Relaxed structures from a DFT study of OSiO adsorbed on Si-terminated Mo3Si(110)

They can include metastable forms and reference structures, such as a clean host or a free molecule. Learned potentials proposed many of the starting structures, and made any amorphous part.

A slab (Mo48O2Si25), relaxed in rev-vdW-DF2 with the first 32 atoms held:
75
Lattice="11.9807 0 0 -3.9936 11.2955 0 0 0 22.5" pbc="T T F"
Si 5.99 0 6
Si 9.984 1.412 6
Si 1.997 2.824 6
Si 5.99 4.236 6
Si -1.997 5.648 6
Si 1.997 7.06 6
Si 5.99 8.472 6
Si -1.997 9.884 6
Mo 0.499 0.706 6.865
Mo 3.494 0.706 6.865
Mo -0.499 3.53 6.865
Mo 8.486 3.53 6.865
Mo 4.493 6.354 6.865
Mo 7.488 6.354 6.865
Mo 0.499 9.178 6.865
Mo 3.494 9.178 6.865
Mo 7.987 0.706 7.729
Mo 5.99 2.118 7.729
Mo 3.994 3.53 7.729
Mo 1.997 4.942 7.729
Mo 0 6.354 7.729
Mo -1.997 7.766 7.729
Mo 7.987 9.178 7.729
Mo 5.99 10.589 7.729
Mo 1.498 2.118 8.594
Mo 10.483 2.118 8.594
Mo 6.489 4.942 8.594
Mo 9.485 4.942 8.594
Mo 2.496 7.766 8.594
Mo 5.491 7.766 8.594
Mo -1.498 10.589 8.594
Mo 1.498 10.589 8.594
Si 3.985 1.395 9.441
Si 7.996 2.838 9.444
Si 4.004 5.65 9.423
Si 7.978 7.048 9.441
Si 0 8.484 9.427
Si 3.987 9.884 9.438
Si 0.003 0.004 9.452
Si -0.003 4.229 9.453
Mo 9.44 0.64 10.289
Mo 6.559 0.781 10.32
Mo 5.43 3.441 10.313
Mo 2.553 3.61 10.316
Mo 1.453 6.282 10.341
Mo -1.432 6.43 10.312
Mo -2.564 9.097 10.308
Mo 6.511 9.255 10.35
Mo 5.981 6.351 11.143
Mo 3.985 7.75 11.111
Mo 1.976 9.165 11.111
Mo 1.994 0.712 11.164
Mo 0.002 2.13 11.178
Mo 9.992 3.53 11.173
Mo 7.994 4.945 11.161
Mo -0.011 10.585 11.162
Mo 4.451 2.06 12.115
Mo 7.535 2.181 12.093
Mo 0.497 4.936 12.128
Mo 3.533 5.013 12.078
Mo 8.448 7.695 12.096
Mo -0.443 7.822 12.082
Mo 4.328 10.44 12.115
Mo 7.516 10.628 12.097
Si 6.012 0.061 12.695
Si 9.909 1.294 12.68
Si 2.047 2.897 12.695
Si 5.946 4.176 12.679
Si -1.941 5.709 12.689
Si -2.049 9.812 12.679
Si 1.978 7.059 12.855
Si 6.121 8.459 12.86
Si 3.85 8.769 13.871
O 2.607 7.754 14.307
O 5.319 8.122 14.349

A slab (Mo48O2Si25), relaxed in rev-vdW-DF2 with the first 32 atoms held:
75
Lattice="11.9807 0 0 -3.9936 11.2955 0 0 0 22.5" pbc="T T F"
Si 5.99 0 6
Si 9.984 1.412 6
Si 1.997 2.824 6
Si 5.99 4.236 6
Si -1.997 5.648 6
Si 1.997 7.06 6
Si 5.99 8.472 6
Si -1.997 9.884 6
Mo 0.499 0.706 6.865
Mo 3.494 0.706 6.865
Mo -0.499 3.53 6.865
Mo 8.486 3.53 6.865
Mo 4.493 6.354 6.865
Mo 7.488 6.354 6.865
Mo 0.499 9.178 6.865
Mo 3.494 9.178 6.865
Mo 7.987 0.706 7.729
Mo 5.99 2.118 7.729
Mo 3.994 3.53 7.729
Mo 1.997 4.942 7.729
Mo 0 6.354 7.729
Mo -1.997 7.766 7.729
Mo 7.987 9.178 7.729
Mo 5.99 10.589 7.729
Mo 1.498 2.118 8.594
Mo 10.483 2.118 8.594
Mo 6.489 4.942 8.594
Mo 9.485 4.942 8.594
Mo 2.496 7.766 8.594
Mo 5.491 7.766 8.594
Mo -1.498 10.589 8.594
Mo 1.498 10.589 8.594
Si 0.011 0.013 9.444
Si 3.985 1.399 9.441
Si 4.005 5.651 9.427
Si 7.974 7.046 9.441
Si -0.001 8.482 9.423
Si 3.997 9.878 9.438
Si 7.99 2.829 9.452
Si -0.006 4.23 9.453
Mo 9.438 0.641 10.289
Mo 5.438 3.439 10.309
Mo 2.546 3.617 10.312
Mo 1.445 6.288 10.341
Mo -1.441 6.435 10.316
Mo -2.559 9.09 10.313
Mo 6.538 9.267 10.32
Mo 6.556 0.752 10.35
Mo 3.99 7.741 11.11
Mo 1.985 9.164 11.111
Mo 0.001 10.58 11.143
Mo 1.997 0.713 11.161
Mo -0.003 2.125 11.173
Mo 9.994 3.535 11.178
Mo 7.994 4.941 11.164
Mo 5.99 6.342 11.161
Mo 4.439 2.059 12.096
Mo 7.515 2.158 12.096
Mo 0.494 4.938 12.127
Mo 3.529 5.014 12.082
Mo 8.445 7.707 12.115
Mo -0.444 7.827 12.079
Mo 4.407 10.385 12.114
Mo 7.532 10.655 12.093
Si 9.898 1.301 12.68
Si 2.036 2.898 12.689
Si 5.94 4.163 12.679
Si -1.944 5.72 12.695
Si 6.04 8.513 12.695
Si -2.038 9.822 12.679
Si 5.934 0.119 12.859
Si 2.003 7.043 12.855
Si 2.992 9.378 13.872
O 2.45 7.868 14.306
O 1.89 10.546 14.348

A slab (Mo48O2Si25), relaxed in rev-vdW-DF2 with the first 32 atoms held:
75
Lattice="11.9807 0 0 -3.9936 11.2955 0 0 0 22.5" pbc="T T F"
Si 5.99 0 6
Si 9.984 1.412 6
Si 1.997 2.824 6
Si 5.99 4.236 6
Si -1.997 5.648 6
Si 1.997 7.06 6
Si 5.99 8.472 6
Si -1.997 9.884 6
Mo 0.499 0.706 6.865
Mo 3.494 0.706 6.865
Mo -0.499 3.53 6.865
Mo 8.486 3.53 6.865
Mo 4.493 6.354 6.865
Mo 7.488 6.354 6.865
Mo 0.499 9.178 6.865
Mo 3.494 9.178 6.865
Mo 7.987 0.706 7.729
Mo 5.99 2.118 7.729
Mo 3.994 3.53 7.729
Mo 1.997 4.942 7.729
Mo 0 6.354 7.729
Mo -1.997 7.766 7.729
Mo 7.987 9.178 7.729
Mo 5.99 10.589 7.729
Mo 1.498 2.118 8.594
Mo 10.483 2.118 8.594
Mo 6.489 4.942 8.594
Mo 9.485 4.942 8.594
Mo 2.496 7.766 8.594
Mo 5.491 7.766 8.594
Mo -1.498 10.589 8.594
Mo 1.498 10.589 8.594
Si 0.01 0.015 9.438
Si 3.981 1.412 9.444
Si 7.985 2.828 9.408
Si 0.001 4.226 9.435
Si 4.01 5.665 9.444
Si 7.973 7.067 9.429
Si 3.998 9.87 9.449
Si -0.003 8.465 9.45
Mo 6.536 0.748 10.277
Mo 5.453 3.462 10.348
Mo 2.566 3.621 10.316
Mo 1.46 6.266 10.319
Mo -2.559 9.105 10.316
Mo 6.546 9.269 10.32
Mo 9.428 0.648 10.358
Mo -1.443 6.418 10.37
Mo 7.989 4.975 11.046
Mo 9.969 3.525 11.094
Mo 1.988 0.706 11.162
Mo -0.007 2.128 11.156
Mo 5.996 6.35 11.183
Mo 3.997 7.764 11.173
Mo 1.994 9.168 11.163
Mo -0.009 10.583 11.161
Mo 7.532 2.148 11.985
Mo 4.445 2.056 12.072
Mo 0.466 4.894 12.091
Mo 3.576 4.983 12.141
Mo 8.449 7.714 12.095
Mo -0.436 7.849 12.096
Mo 4.469 10.559 12.114
Mo 7.511 10.693 12.118
Si 6.038 0.07 12.683
Si 2.04 2.894 12.684
Si 1.968 6.982 12.699
Si 6.043 8.551 12.692
Si -2.058 9.829 12.693
Si 6.024 4.188 12.785
Si 9.968 1.401 12.884
Si -1.96 5.724 12.86
Si 8.992 3.764 13.579
O 7.317 3.644 13.904
O 9.751 2.437 14.269

A slab (Mo48O2Si25), relaxed in rev-vdW-DF2 with the first 32 atoms held:
75
Lattice="11.9807 0 0 -3.9936 11.2955 0 0 0 22.5" pbc="T T F"
Si 5.99 0 6
Si 9.984 1.412 6
Si 1.997 2.824 6
Si 5.99 4.236 6
Si -1.997 5.648 6
Si 1.997 7.06 6
Si 5.99 8.472 6
Si -1.997 9.884 6
Mo 0.499 0.706 6.865
Mo 3.494 0.706 6.865
Mo -0.499 3.53 6.865
Mo 8.486 3.53 6.865
Mo 4.493 6.354 6.865
Mo 7.488 6.354 6.865
Mo 0.499 9.178 6.865
Mo 3.494 9.178 6.865
Mo 7.987 0.706 7.729
Mo 5.99 2.118 7.729
Mo 3.994 3.53 7.729
Mo 1.997 4.942 7.729
Mo 0 6.354 7.729
Mo -1.997 7.766 7.729
Mo 7.987 9.178 7.729
Mo 5.99 10.589 7.729
Mo 1.498 2.118 8.594
Mo 10.483 2.118 8.594
Mo 6.489 4.942 8.594
Mo 9.485 4.942 8.594
Mo 2.496 7.766 8.594
Mo 5.491 7.766 8.594
Mo -1.498 10.589 8.594
Mo 1.498 10.589 8.594
Si 0.016 0.011 9.438
Si 8.001 2.838 9.433
Si -0.009 4.226 9.434
Si 4.005 5.66 9.438
Si 7.985 7.057 9.442
Si 0.007 8.485 9.438
Si 3.98 9.871 9.436
Si 3.981 1.403 9.466
Mo 9.421 0.622 10.31
Mo 6.532 0.8 10.312
Mo 5.455 3.461 10.31
Mo 2.567 3.593 10.325
Mo 1.441 6.265 10.309
Mo -1.44 6.438 10.311
Mo -2.543 9.12 10.339
Mo 6.543 9.261 10.306
Mo -0.032 2.112 11.129
Mo 1.989 0.71 11.231
Mo 9.979 3.539 11.156
Mo 7.987 4.946 11.158
Mo 5.993 6.358 11.161
Mo 3.998 7.769 11.157
Mo 1.992 9.163 11.155
Mo 0.014 10.585 11.178
Mo 7.541 2.184 12.095
Mo 0.435 4.894 12.103
Mo 3.555 5.019 12.085
Mo 8.447 7.71 12.098
Mo -0.46 7.815 12.095
Mo 4.458 10.519 12.1
Mo 7.506 10.638 12.074
Mo 4.501 2.026 12.156
Si 6.099 0.035 12.68
Si 9.941 1.352 12.682
Si 1.977 2.964 12.688
Si 5.956 4.179 12.695
Si -1.963 5.715 12.688
Si 1.955 6.991 12.68
Si 6.037 8.528 12.687
Si -2.069 9.708 12.856
Si 2.805 0.627 13.613
O 3.924 1.559 14.269
O -1.74 10.559 14.349
